Relaxed structures: P63/mcm Ti5Si3(10-10) on P42/nmc HfO2(100)

1 cell of Ti5Si3(10-10) on 2 of HfO2(100), with [0001] along [001]; the film is strained by +1.0% and −4.2% in the plane and +1.6% along its normal. The learned potential PET-MAD placed the film on the substrate, for up to three pairs of terminations. DFT then relaxed up to 6 Å on each side of the interface, with the rest of the substrate held and the rest of the film rigid, and the same atoms of each slab alone.

The interface (22 Hf, 44 O, 12 Si and 20 Ti atoms), relaxed in r2SCAN+rVV10:
98
Lattice="0 5.1523 0 -7.1284 0 0 0 0 44.8" pbc="T T F"
O -5.346 0.911 6.837
O -1.782 0.911 6.837
O -5.348 3.343 6.902
O -1.783 3.343 6.902
Hf -3.565 2.046 7.177
Hf -0.001 2.046 7.177
Hf -5.346 4.676 8.442
Hf -1.782 4.676 8.442
O -7.127 0.693 8.689
O -3.563 0.693 8.689
O -3.565 3.313 8.736
O -0.001 3.313 8.736
O -5.348 4.135 10.502
O -1.784 4.135 10.502
O -5.346 1.568 10.658
O -1.782 1.568 10.658
Hf -7.126 2.522 10.668
Hf -3.562 2.522 10.668
Hf -5.346 0 12.341
Hf -1.782 0 12.341
O -3.564 1.038 12.341
O 0 1.038 12.341
O -3.564 3.615 12.341
O 0 3.615 12.341
O -5.346 1.538 14.124
O -1.782 1.538 14.124
Hf -3.564 2.576 14.124
Hf 0 2.576 14.124
O -5.346 4.114 14.124
O -1.782 4.114 14.124
Hf -5.346 0 15.906
Hf -1.782 0 15.906
O -3.564 1.038 15.906
O 0 1.038 15.906
O -3.564 3.615 15.906
O 0 3.615 15.906
O -5.346 1.538 17.688
O -1.782 1.538 17.688
Hf -3.564 2.576 17.688
Hf 0 2.576 17.688
O -5.346 4.114 17.688
O -1.782 4.114 17.688
Hf -5.346 0 19.47
Hf -1.782 0 19.47
O -3.564 1.038 19.47
O 0 1.038 19.47
O -3.564 3.615 19.47
O 0 3.615 19.47
Hf -3.588 2.589 21.229
O -1.752 4.109 21.215
O -1.814 1.516 21.264
O -5.379 1.57 21.307
Hf -0.05 2.588 21.267
O -5.27 4.155 21.296
O -3.313 3.551 23.026
O -0.01 3.721 22.977
Hf -1.796 5.107 23.032
Hf -5.53 0.027 23.113
O -3.618 0.913 23.089
O -0.097 1.169 23.093
Hf -3.858 2.41 24.586
O -5.31 3.944 24.787
Hf -0.082 2.736 24.931
O -1.364 4.426 24.949
O -5.519 1.348 24.962
O -1.908 1.811 25.134
Ti -0.959 0.309 26.596
Ti -5.2 4.177 26.835
Ti -2.53 2.92 26.881
Ti -5.285 1.592 27.12
Si -0.209 2.944 27.63
Si -3.165 0.309 27.667
Si -6.654 0.268 28.872
Si -3.93 2.951 28.98
Ti -1.711 1.628 29.354
Ti -1.706 4.196 29.407
Ti -4.392 0.363 29.946
Ti -6.192 2.863 29.914
Ti -6.974 0.311 31.498
Si -2.453 0.356 31.526
Ti -3.586 2.929 31.529
Si -0.97 2.886 31.529
Ti -4.351 0.339 33.182
Ti -6.198 2.905 33.183
Ti -1.711 1.623 33.665
Ti -1.71 4.199 33.662
Si -6.662 0.333 34.092
Si -3.889 2.914 34.093
Si -3.085 0.332 35.465
Si -0.339 2.91 35.465
Ti -5.276 1.621 35.904
Ti -5.276 4.197 35.905
Ti -0.782 0.334 36.438
Ti -2.639 2.908 36.439
Ti -3.436 0.336 37.917
Ti -7.12 2.91 37.918
Si -6.016 0.332 38.075
Si -4.536 2.913 38.074

The strained slab of P63/mcm Ti5Si3(10-10) alone (12 Si and 20 Ti atoms), relaxed in r2SCAN+rVV10:
32
Lattice="0 5.1523 0 -7.1284 0 0 0 0 25.6" pbc="T T F"
Ti -0.522 0.499 7.138
Ti -2.561 3.07 7.138
Ti -5.106 1.784 7.54
Ti -5.106 4.36 7.534
Si -2.913 0.493 7.887
Si -0.17 3.075 7.888
Si -6.467 0.494 9.372
Si -3.746 3.075 9.372
Ti -1.542 1.784 9.72
Ti -1.542 4.36 9.724
Ti -4.174 0.498 10.268
Ti -6.038 3.071 10.269
Ti -6.809 0.494 11.9
Si -2.281 0.499 11.896
Ti -3.404 3.074 11.9
Si -0.804 3.069 11.896
Ti -4.183 0.501 13.555
Ti -6.03 3.067 13.556
Ti -1.543 1.785 14.037
Ti -1.542 4.361 14.035
Si -6.494 0.495 14.464
Si -3.721 3.076 14.465
Si -2.917 0.494 15.838
Si -0.171 3.072 15.837
Ti -5.108 1.783 16.277
Ti -5.108 4.36 16.277
Ti -0.615 0.496 16.81
Ti -2.471 3.071 16.812
Ti -3.268 0.499 18.29
Ti -6.952 3.072 18.291
Si -5.848 0.494 18.448
Si -4.368 3.076 18.447

The interface (22 Hf, 44 O, 12 Si and 20 Ti atoms), relaxed in r2SCAN+rVV10:
98
Lattice="0 5.1523 0 -7.1284 0 0 0 0 44.8" pbc="T T F"
O -5.346 0.911 6.57
O -1.782 0.911 6.57
O -5.348 3.343 6.636
O -1.783 3.343 6.636
Hf -3.565 2.046 6.91
Hf -0.001 2.046 6.91
Hf -5.346 4.676 8.175
Hf -1.782 4.676 8.175
O -7.127 0.693 8.422
O -3.563 0.693 8.422
O -3.565 3.313 8.469
O -0.001 3.313 8.469
O -5.348 4.135 10.235
O -1.784 4.135 10.235
O -5.346 1.568 10.392
O -1.782 1.568 10.392
Hf -7.126 2.522 10.402
Hf -3.562 2.522 10.402
Hf -5.346 0 12.075
Hf -1.782 0 12.075
O -3.564 1.038 12.075
O 0 1.038 12.075
O -3.564 3.615 12.075
O 0 3.615 12.075
O -5.346 1.538 13.857
O -1.782 1.538 13.857
Hf -3.564 2.576 13.857
Hf 0 2.576 13.857
O -5.346 4.114 13.857
O -1.782 4.114 13.857
Hf -5.346 0 15.639
Hf -1.782 0 15.639
O -3.564 1.038 15.639
O 0 1.038 15.639
O -3.564 3.615 15.639
O 0 3.615 15.639
O -5.346 1.538 17.421
O -1.782 1.538 17.421
Hf -3.564 2.576 17.421
Hf 0 2.576 17.421
O -5.346 4.114 17.421
O -1.782 4.114 17.421
Hf -5.346 0 19.203
Hf -1.782 0 19.203
O -3.564 1.038 19.203
O 0 1.038 19.203
O -3.564 3.615 19.203
O 0 3.615 19.203
O -5.335 1.66 20.721
O -1.771 4.026 20.872
Hf -7.112 2.568 20.994
Hf -3.6 2.594 20.99
O -1.826 1.457 21.111
O -5.335 4.14 21.14
Hf -1.795 5.134 22.638
O -6.934 1.056 22.651
O -3.815 1.013 22.88
O -3.236 3.619 22.877
O -0.257 3.642 22.862
Hf -5.391 4.853 23.088
O -5.305 3.164 24.194
O -1.727 1.068 24.31
Hf -0.029 2.244 24.448
Hf -3.377 2.336 24.547
O -5.89 0.667 25.012
O -1.645 3.391 25.165
Ti -5.558 0.685 26.917
Si -3.015 0.904 27.034
Si -4.426 3.228 27.033
Ti -1.86 3.447 27.051
Ti -1.086 0.792 28.646
Ti -6.371 3.337 28.612
Ti -3.719 4.643 29.128
Ti -3.726 2.069 29.221
Si -5.906 0.749 29.536
Si -1.533 3.379 29.59
Si -2.329 0.759 30.972
Si -5.109 3.385 30.966
Ti -0.147 2.066 31.373
Ti -0.151 4.648 31.392
Ti -4.643 0.788 31.88
Ti -2.799 3.349 31.896
Si -6.546 0.782 33.535
Ti -2.041 0.792 33.536
Ti -5.389 3.343 33.536
Si -0.884 3.359 33.535
Ti -4.643 0.777 35.147
Ti -2.787 3.36 35.149
Ti -0.151 2.069 35.7
Ti -0.152 4.645 35.705
Si -2.351 0.787 36.059
Si -5.081 3.356 36.059
Si -5.9 0.784 37.557
Si -1.527 3.354 37.561
Ti -3.715 2.07 37.861
Ti -3.715 4.644 37.854
Ti -1.145 0.78 38.289
Ti -6.283 3.359 38.29

The strained slab of P63/mcm Ti5Si3(10-10) alone (12 Si and 20 Ti atoms), relaxed in r2SCAN+rVV10:
32
Lattice="0 5.1523 0 -7.1284 0 0 0 0 25.6" pbc="T T F"
Si -2.977 0.798 7.12
Si -4.441 3.38 7.12
Ti -5.558 0.802 7.285
Ti -1.861 3.376 7.285
Ti -1.071 0.799 8.782
Ti -6.346 3.377 8.782
Ti -3.709 2.089 9.293
Ti -3.709 4.665 9.296
Si -5.901 0.801 9.751
Si -1.517 3.375 9.75
Si -2.326 0.803 11.119
Si -5.092 3.375 11.119
Ti -0.145 4.665 11.549
Ti -0.145 2.089 11.551
Ti -4.628 0.799 12.047
Ti -2.79 3.379 12.047
Si -6.54 0.802 13.692
Ti -2.034 0.812 13.693
Ti -5.382 3.363 13.693
Si -0.878 3.378 13.692
Ti -4.636 0.797 15.304
Ti -2.78 3.38 15.306
Ti -0.144 2.088 15.857
Ti -0.145 4.665 15.862
Si -2.344 0.807 16.216
Si -5.074 3.376 16.216
Si -5.893 0.804 17.714
Si -1.521 3.374 17.718
Ti -3.709 2.09 18.018
Ti -3.708 4.664 18.011
Ti -1.139 0.8 18.446
Ti -6.276 3.379 18.447

The interface (22 Hf, 44 O, 12 Si and 20 Ti atoms), relaxed in r2SCAN+rVV10:
98
Lattice="0 5.1523 0 -7.1284 0 0 0 0 44.8" pbc="T T F"
O -5.346 0.911 6.538
O -1.782 0.911 6.538
O -5.348 3.343 6.604
O -1.783 3.343 6.604
Hf -3.565 2.046 6.878
Hf -0.001 2.046 6.878
Hf -5.346 4.676 8.143
Hf -1.782 4.676 8.143
O -7.127 0.693 8.39
O -3.563 0.693 8.39
O -3.565 3.313 8.437
O -0.001 3.313 8.437
O -5.348 4.135 10.203
O -1.784 4.135 10.203
O -5.346 1.568 10.359
O -1.782 1.568 10.359
Hf -7.126 2.522 10.369
Hf -3.562 2.522 10.369
Hf -5.346 0 12.043
Hf -1.782 0 12.043
O -3.564 1.038 12.043
O 0 1.038 12.043
O -3.564 3.615 12.043
O 0 3.615 12.043
O -5.346 1.538 13.825
O -1.782 1.538 13.825
Hf -3.564 2.576 13.825
Hf 0 2.576 13.825
O -5.346 4.114 13.825
O -1.782 4.114 13.825
Hf -5.346 0 15.607
Hf -1.782 0 15.607
O -3.564 1.038 15.607
O 0 1.038 15.607
O -3.564 3.615 15.607
O 0 3.615 15.607
O -5.346 1.538 17.389
O -1.782 1.538 17.389
Hf -3.564 2.576 17.389
Hf 0 2.576 17.389
O -5.346 4.114 17.389
O -1.782 4.114 17.389
Hf -5.346 0 19.171
Hf -1.782 0 19.171
O -3.564 1.038 19.171
O 0 1.038 19.171
O -3.564 3.615 19.171
O 0 3.615 19.171
O -5.344 1.538 20.826
Hf -7.106 2.576 20.93
O -1.876 4.152 20.927
Hf -3.53 2.643 21.01
O -5.265 4.067 20.99
O -1.762 1.538 21.114
O -0.107 3.805 22.599
Hf -5.315 5.116 22.719
O -6.912 1.205 22.846
Hf -1.742 0.081 22.859
O -3.831 1.308 22.856
O -3.401 3.854 22.857
O -1.829 1.704 24.115
Hf -7.109 2.673 24.358
O -5.434 4.067 24.425
Hf -3.56 2.703 24.577
O -1.443 4.194 24.743
O -5.338 1.714 25.192
Ti -5.681 0.342 26.711
Ti -1.198 4.205 26.723
Si -0.876 1.608 26.814
Ti -5.707 2.812 27.027
Si -3.566 4.101 27.019
Ti -3.105 1.583 27.884
Si -6.741 4.249 29.066
Si -5.225 1.44 29.185
Ti -0.665 1.63 29.314
Ti -4.136 4.074 29.369
Ti -1.538 4.17 30.825
Ti -3.394 1.559 30.931
Ti -6.04 2.862 31.31
Ti -6.049 0.284 31.365
Si -1.087 1.577 31.815
Si -3.851 4.151 31.813
Si -4.65 1.576 33.217
Si -0.286 4.149 33.218
Ti -2.47 0.286 33.62
Ti -2.468 2.862 33.624
Ti -6.955 1.571 34.117
Ti -5.109 4.149 34.117
Ti -4.395 1.574 35.741
Ti -0.542 4.149 35.743
Si -1.722 1.573 35.78
Si -3.216 4.155 35.78
Ti -6.971 1.585 37.481
Ti -5.093 4.158 37.481
Ti -2.473 0.291 37.928
Ti -2.468 2.867 37.922
Si -4.623 1.587 38.326
Si -0.318 4.163 38.33

The strained slab of P63/mcm Ti5Si3(10-10) alone (12 Si and 20 Ti atoms), relaxed in r2SCAN+rVV10:
32
Lattice="0 5.1523 0 -7.1284 0 0 0 0 25.6" pbc="T T F"
Si -0.958 1.358 6.97
Si -3.751 3.933 6.97
Ti -5.92 0.068 7.353
Ti -5.918 2.644 7.356
Ti -3.281 1.357 7.867
Ti -1.427 3.933 7.866
Si -5.173 1.352 9.508
Si -6.665 3.934 9.508
Ti -0.702 1.356 9.553
Ti -4.008 3.929 9.553
Ti -3.29 1.354 11.197
Ti -1.42 3.932 11.196
Ti -5.92 0.066 11.668
Ti -5.919 2.643 11.665
Si -0.973 1.356 12.101
Si -3.737 3.931 12.1
Si -4.537 1.355 13.503
Si -0.173 3.928 13.504
Ti -2.356 0.066 13.907
Ti -2.354 2.641 13.911
Ti -6.841 1.35 14.404
Ti -4.995 3.928 14.403
Ti -4.281 1.354 16.027
Ti -0.428 3.929 16.029
Si -1.608 1.353 16.067
Si -3.102 3.935 16.067
Ti -6.858 1.364 17.767
Ti -4.979 3.938 17.767
Ti -2.36 0.071 18.214
Ti -2.354 2.647 18.208
Si -4.51 1.366 18.613
Si -0.204 3.943 18.616
